Relaxed structures: Fm-3m TiN(100) on F-43m NbRuSb(110)

6 cells of TiN(100) on 2 of NbRuSb(110), with [011] along [001]; the film is strained by +2.7% and −3.1% in the plane and +0.2% along its normal. The learned potential PET-MAD placed the film on the substrate, for up to three pairs of terminations. DFT then relaxed up to 6 Å on each side of the interface, with the rest of the substrate held and the rest of the film rigid, and the same atoms of each slab alone.

The interface (36 N, 22 Nb, 22 Ru, 22 Sb and 36 Ti atoms), relaxed in r2SCAN+rVV10:
138
Lattice="0 6.1499 0 -8.6973 0 0 0 0 48" pbc="T T F"
Sb -4.35 3.187 6.514
Sb -0.001 3.187 6.514
Nb -4.349 0.055 6.802
Nb 0 0.055 6.802
Ru -6.52 1.536 6.824
Ru -2.171 1.536 6.824
Nb -6.522 3.064 8.771
Nb -2.174 3.064 8.771
Ru -4.349 4.665 8.83
Ru 0 4.665 8.83
Sb -6.522 6.14 8.896
Sb -2.174 6.14 8.896
Nb -4.348 0.014 11.033
Nb 0 0.014 11.033
Ru -6.524 1.543 11.032
Ru -2.175 1.543 11.032
Sb -4.349 3.084 10.989
Sb 0 3.084 10.989
Sb -6.523 0 13.18
Sb -2.174 0 13.18
Nb -6.523 3.075 13.18
Nb -2.174 3.075 13.18
Ru -4.349 4.612 13.18
Ru 0 4.612 13.18
Nb -4.349 0 15.354
Nb 0 0 15.354
Ru -6.523 1.538 15.354
Ru -2.174 1.538 15.354
Sb -4.349 3.075 15.354
Sb 0 3.075 15.354
Sb -6.523 0 17.528
Sb -2.174 0 17.528
Nb -6.523 3.075 17.528
Nb -2.174 3.075 17.528
Ru -4.349 4.612 17.528
Ru 0 4.612 17.528
Nb -4.349 0 19.703
Nb 0 0 19.703
Ru -6.523 1.538 19.703
Ru -2.174 1.538 19.703
Sb -4.349 3.075 19.703
Sb 0 3.075 19.703
Sb -6.523 0 21.877
Sb -2.174 0 21.877
Nb -6.523 3.075 21.877
Nb -2.174 3.075 21.877
Ru -4.349 4.612 21.877
Ru 0 4.612 21.877
Ru -2.175 1.556 24.029
Sb -8.688 3.071 24.029
Sb -4.359 3.071 24.029
Nb -8.665 0.004 24.059
Nb -4.382 0.004 24.059
Ru -6.523 1.529 24.097
Nb -2.175 3.066 26.15
Sb -2.175 6.082 26.106
Nb -6.523 3.113 26.235
Ru -8.655 4.626 26.176
Ru -4.392 4.625 26.176
Sb -6.523 0.076 26.421
Ru -2.175 1.389 28.216
Sb -4.303 3.013 28.24
Sb -0.046 3.013 28.24
Nb -4.175 6.006 28.55
Nb -0.175 6.006 28.551
Ru -6.523 1.554 28.67
N -3.659 5.55 30.735
N -0.692 5.55 30.735
Ti -2.176 0.942 30.803
N -6.524 2.403 30.845
Ti -2.176 3.919 30.899
Ti -7.955 3.957 30.924
Ti -5.094 3.957 30.924
Ti -7.951 0.934 30.995
Ti -5.098 0.933 30.995
N -3.631 2.442 31.023
N -0.72 2.443 31.023
N -6.524 5.432 30.969
N -2.176 3.995 32.942
N -7.971 0.895 33.026
N -5.078 0.894 33.026
N -2.176 0.887 32.962
Ti -6.524 2.452 33.035
N -7.978 3.975 32.995
N -5.071 3.975 32.995
Ti -6.524 5.493 33.028
Ti -3.63 5.524 32.974
Ti -0.721 5.524 32.974
Ti -3.602 2.427 33.052
Ti -0.749 2.427 33.052
Ti -7.977 0.897 35.11
Ti -5.072 0.897 35.11
Ti -2.176 0.892 35.121
N -6.524 2.436 35.143
Ti -7.984 3.975 35.114
Ti -5.065 3.975 35.114
Ti -2.176 3.969 35.09
N -6.524 5.508 35.144
N -3.62 5.511 35.125
N -0.732 5.511 35.125
N -3.626 2.434 35.156
N -0.726 2.434 35.156
N -7.973 0.897 37.227
N -5.074 0.897 37.227
N -2.175 0.897 37.227
N -7.973 3.972 37.227
N -5.074 3.972 37.227
N -2.175 3.972 37.227
Ti -6.525 2.436 37.255
Ti -3.626 2.436 37.255
Ti -0.727 2.436 37.255
Ti -6.525 5.511 37.255
Ti -3.626 5.511 37.255
Ti -0.727 5.511 37.255
Ti -7.975 0.896 39.337
Ti -5.076 0.896 39.337
Ti -2.176 0.896 39.337
Ti -7.975 3.971 39.337
Ti -5.076 3.971 39.337
Ti -2.176 3.971 39.337
N -6.524 2.434 39.356
N -3.624 2.434 39.356
N -0.725 2.434 39.356
N -6.524 5.509 39.356
N -3.624 5.509 39.356
N -0.725 5.509 39.356
Ti -6.524 2.433 41.338
Ti -3.625 2.433 41.338
Ti -0.726 2.433 41.338
Ti -6.524 5.508 41.338
Ti -3.625 5.508 41.338
Ti -0.726 5.508 41.338
N -7.972 0.898 41.52
N -5.073 0.898 41.52
N -2.174 0.898 41.52
N -7.972 3.973 41.52
N -5.073 3.973 41.52
N -2.174 3.973 41.52

The strained slab of Fm-3m TiN(100) alone (36 N and 36 Ti atoms), relaxed in r2SCAN+rVV10:
72
Lattice="0 6.1499 0 -8.6973 0 0 0 0 24" pbc="T T F"
N -6.524 2.467 6.673
N -3.625 2.467 6.673
N -0.726 2.467 6.673
N -6.524 5.542 6.673
N -3.625 5.542 6.673
N -0.726 5.542 6.673
Ti -7.974 0.929 6.844
Ti -5.075 0.93 6.844
Ti -2.176 0.929 6.844
Ti -7.974 4.004 6.844
Ti -5.075 4.005 6.844
Ti -2.175 4.005 6.844
N -7.974 0.93 8.82
N -5.075 0.93 8.819
N -2.176 0.93 8.819
N -7.974 4.005 8.819
N -5.075 4.005 8.819
N -2.176 4.005 8.819
Ti -6.524 2.467 8.86
Ti -3.625 2.467 8.86
Ti -0.726 2.467 8.86
Ti -6.524 5.542 8.86
Ti -3.625 5.543 8.86
Ti -0.726 5.542 8.86
Ti -7.974 0.93 10.912
Ti -5.074 0.93 10.912
Ti -2.175 0.93 10.912
Ti -7.974 4.005 10.912
Ti -5.075 4.005 10.912
Ti -2.175 4.005 10.912
N -6.524 2.467 10.971
N -3.625 2.468 10.971
N -0.726 2.467 10.971
N -6.524 5.543 10.971
N -3.625 5.542 10.971
N -0.726 5.542 10.971
N -7.973 0.93 13.044
N -5.074 0.93 13.044
N -2.174 0.93 13.044
N -7.973 4.005 13.044
N -5.074 4.005 13.044
N -2.174 4.005 13.044
Ti -6.525 2.468 13.072
Ti -3.626 2.468 13.072
Ti -0.727 2.468 13.072
Ti -6.525 5.543 13.072
Ti -3.626 5.543 13.072
Ti -0.727 5.543 13.072
Ti -7.974 0.929 15.155
Ti -5.075 0.929 15.155
Ti -2.176 0.929 15.155
N -6.523 2.466 15.174
N -3.624 2.466 15.174
N -0.725 2.466 15.174
Ti -7.974 4.004 15.155
Ti -5.075 4.004 15.155
Ti -2.176 4.004 15.155
N -6.523 5.541 15.174
N -3.624 5.541 15.174
N -0.725 5.541 15.174
Ti -6.523 2.466 17.156
Ti -3.624 2.466 17.156
Ti -0.725 2.466 17.156
Ti -6.523 5.541 17.156
Ti -3.624 5.541 17.156
Ti -0.725 5.541 17.156
N -7.972 0.93 17.338
N -5.073 0.93 17.338
N -2.174 0.93 17.338
N -7.972 4.005 17.338
N -5.073 4.005 17.338
N -2.174 4.005 17.338
